Relaxed crystal structures

BiSbAs (P-3m1), relaxed in r2SCAN+rVV10:
{"group": "P-3m1", "cell": {"a": 4.217, "c": 11.358}, "sites": [["Bi", "2d", "1/3", "2/3", 0.8819], ["As", "2c", 0, 0, 0.2423], ["Sb", "2d", "1/3", "2/3", 0.4315]]}

PbSbTe (P3m1), relaxed in r2SCAN+rVV10:
{"group": "P3m1", "cell": {"a": 4.455, "c": 11.637}, "sites": [["Sb", "1a", 0, 0, 0], ["Sb", "1b", "1/3", "2/3", 0.1263], ["Pb", "1c", "2/3", "1/3", 0.3204], ["Te", "1a", 0, 0, 0.4648], ["Pb", "1b", "1/3", "2/3", 0.6627], ["Te", "1c", "2/3", "1/3", 0.8074]]}

BiSbPo (P3m1), relaxed in r2SCAN+rVV10:
{"group": "P3m1", "cell": {"a": 4.449, "c": 18.116}, "sites": [["Po", "1a", 0, 0, 0], ["Sb", "1b", "1/3", "2/3", 0.1108], ["Po", "1c", "2/3", "1/3", 0.2065], ["Bi", "1a", 0, 0, 0.3469], ["Bi", "1b", "1/3", "2/3", 0.4383], ["Sb", "1c", "2/3", "1/3", 0.5678], ["Bi", "1a", 0, 0, 0.6542], ["Po", "1b", "1/3", "2/3", 0.7949], ["Sb", "1c", "2/3", "1/3", 0.8915]]}

PtInSb (F-43m), relaxed in r2SCAN+rVV10:
{"group": "F-43m", "cell": {"a": 6.449}, "sites": [["In", "4a", 0, 0, 0], ["Sb", "4b", 0.5, 0.5, 0.5], ["Pt", "4c", 0.25, 0.25, 0.25]]}

BiSbPo (P3m1), relaxed in r2SCAN+rVV10:
{"group": "P3m1", "cell": {"a": 4.509, "c": 11.335}, "sites": [["Sb", "1a", 0, 0, 0], ["Sb", "1b", "1/3", "2/3", 0.1457], ["Bi", "1c", "2/3", "1/3", 0.3019], ["Po", "1a", 0, 0, 0.4821], ["Bi", "1b", "1/3", "2/3", 0.656], ["Po", "1c", "2/3", "1/3", 0.8281]]}
